Relaxed surfaces of Sr2ZnSi (P21/m)

Miller indices refer to the conventional cell with roughly a = 6.5 Å, b = 4.4 Å, c = 8.8 Å, beta = 109.9°. A slab's termination, or an adsorbate's site, needn't be the most stable one. Unless it was free, the lattice is the bulk crystal's, which may come from another functional.

A (100) slab (4 Si, 8 Sr and 4 Zn atoms), relaxed in r2SCAN:
16
Lattice="4.351 0 0 0 8.8219 0 0 0 25.1378" pbc="T T F"
Sr 1.088 3.32 7.712
Sr 1.088 7.687 7.696
Si 3.263 1.099 8.735
Zn 3.263 5.488 8.882
Zn 1.088 1.114 10.149
Si 1.088 5.493 10.268
Sr 3.263 7.753 11.193
Sr 3.263 3.256 11.295
Sr 1.088 5.566 13.843
Sr 1.088 1.069 13.945
Si 3.263 3.329 14.87
Zn 3.263 7.708 14.989
Zn 1.088 3.334 16.256
Si 1.088 7.723 16.403
Sr 3.263 1.135 17.442
Sr 3.263 5.501 17.426

A (100) slab with Sr4Zn2 beyond the crystal's formula (6 Si, 16 Sr and 8 Zn atoms), relaxed in r2SCAN:
30
Lattice="8.8219 0 0 0 8.702 0 0 0 25.1378" pbc="T T F"
Sr 3.314 3.209 7.827
Sr 7.583 3.203 7.782
Sr 3.306 7.68 7.821
Sr 7.574 7.696 7.766
Si 1.031 1.099 8.753
Zn 5.445 1.096 8.922
Zn 5.464 5.445 8.915
Zn 1.068 3.041 10.318
Si 5.494 3.295 10.333
Si 5.429 7.597 10.307
Zn 1.135 7.833 10.301
Sr 7.804 5.467 11.141
Sr 7.617 1.053 11.286
Sr 3.194 5.399 11.259
Sr 3.36 1.147 11.399
Sr 5.462 7.555 13.739
Sr 5.628 3.303 13.879
Sr 1.205 7.649 13.851
Sr 1.018 3.235 13.996
Zn 7.687 0.869 14.837
Si 3.393 1.105 14.831
Si 3.328 5.407 14.805
Zn 7.754 5.661 14.82
Zn 3.358 3.257 16.222
Zn 3.377 7.606 16.215
Si 7.791 7.603 16.385
Sr 5.516 1.022 17.316
Sr 5.508 5.493 17.311
Sr 1.247 1.006 17.371
Sr 1.239 5.499 17.356

A (100) slab with Sr4 beyond the crystal's formula (6 Si, 16 Sr and 6 Zn atoms), relaxed in r2SCAN:
28
Lattice="8.702 0 0 4.351 8.8219 0 0 0 25.1378" pbc="T T F"
Sr 7.686 0.985 7.638
Sr 7.7 5.636 7.6
Sr 3.261 1.11 7.802
Sr 3.236 5.503 7.791
Si 5.466 7.675 8.707
Si 9.812 7.748 8.748
Zn 9.765 3.309 8.855
Zn 7.645 7.642 10.166
Zn 11.965 7.782 10.172
Si 3.104 3.291 10.294
Sr 5.402 5.436 11.013
Sr 5.409 1.199 11.123
Sr 1.122 0.971 11.247
Sr 9.832 5.594 11.328
Sr 3.222 3.228 13.809
Sr 11.931 7.85 13.891
Sr 7.644 7.623 14.015
Sr 7.651 3.385 14.125
Si 9.95 5.53 14.844
Zn 1.088 1.04 14.966
Zn 5.408 1.18 14.971
Zn 3.288 5.512 16.283
Si 3.242 1.074 16.39
Si 7.587 1.147 16.431
Sr 9.817 3.319 17.347
Sr 9.792 7.712 17.336
Sr 5.353 3.186 17.538
Sr 5.367 7.837 17.5

A (100) slab with Sr2 beyond the crystal's formula (8 Si, 18 Sr and 8 Zn atoms), relaxed in r2SCAN:
34
Lattice="4.351 0 0 0 17.6438 0 0 0 30.2662" pbc="T T F"
Sr 3.263 3.372 7.826
Sr 1.088 0.923 10.246
Sr 1.088 5.709 10.302
Sr 1.088 9.939 10.282
Sr 1.088 14.324 10.296
Si 3.263 3.315 11.102
Si 3.263 12.14 11.344
Zn 3.263 7.796 11.522
Zn 3.263 16.442 11.498
Zn 1.088 3.339 12.541
Zn 1.088 12.156 12.757
Si 1.088 7.737 12.899
Si 1.088 16.525 12.861
Sr 3.263 1.195 13.682
Sr 3.263 5.447 13.836
Sr 3.263 10.001 13.809
Sr 3.263 14.275 13.912
Sr 1.088 7.828 16.43
Sr 1.088 16.644 16.354
Sr 1.088 3.274 16.457
Sr 1.088 12.08 16.584
Si 3.263 5.538 17.367
Si 3.263 14.394 17.405
Zn 3.263 1.119 17.51
Zn 3.263 9.936 17.725
Zn 1.088 5.479 18.744
Zn 1.088 14.477 18.768
Si 1.088 1.136 18.922
Si 1.088 9.96 19.164
Sr 3.263 3.336 19.984
Sr 3.263 7.566 19.964
Sr 3.263 12.353 20.02
Sr 3.263 16.595 19.971
Sr 1.088 9.904 22.441

A (100) slab with Si2Sr4 beyond the crystal's formula (8 Si, 16 Sr and 6 Zn atoms), relaxed in r2SCAN:
30
Lattice="8.8219 0 0 0 8.702 0 0 0 25.1378" pbc="T T F"
Sr 3.256 3.161 7.81
Sr 7.752 3.16 7.807
Sr 3.269 7.675 7.867
Sr 7.738 7.677 7.855
Si 1.094 1.076 8.83
Si 1.094 5.424 8.758
Zn 5.493 1.064 8.933
Si 5.478 3.195 10.162
Zn 1.131 3.276 10.246
Zn 1.089 7.595 10.264
Si 5.516 7.695 10.277
Sr 3.42 5.427 11.13
Sr 7.594 5.391 11.099
Sr 7.737 1.147 11.302
Sr 3.275 1.096 11.361
Sr 1.085 7.555 13.836
Sr 5.546 7.606 13.777
Sr 1.228 3.311 14.039
Sr 5.402 3.275 14.007
Si 3.306 1.007 14.86
Zn 7.733 1.107 14.874
Zn 7.691 5.426 14.892
Si 3.344 5.507 14.976
Zn 3.329 7.638 16.205
Si 7.728 7.626 16.308
Si 7.728 3.278 16.38
Sr 1.084 1.025 17.283
Sr 5.553 1.027 17.271
Sr 1.07 5.542 17.331
Sr 5.566 5.541 17.328
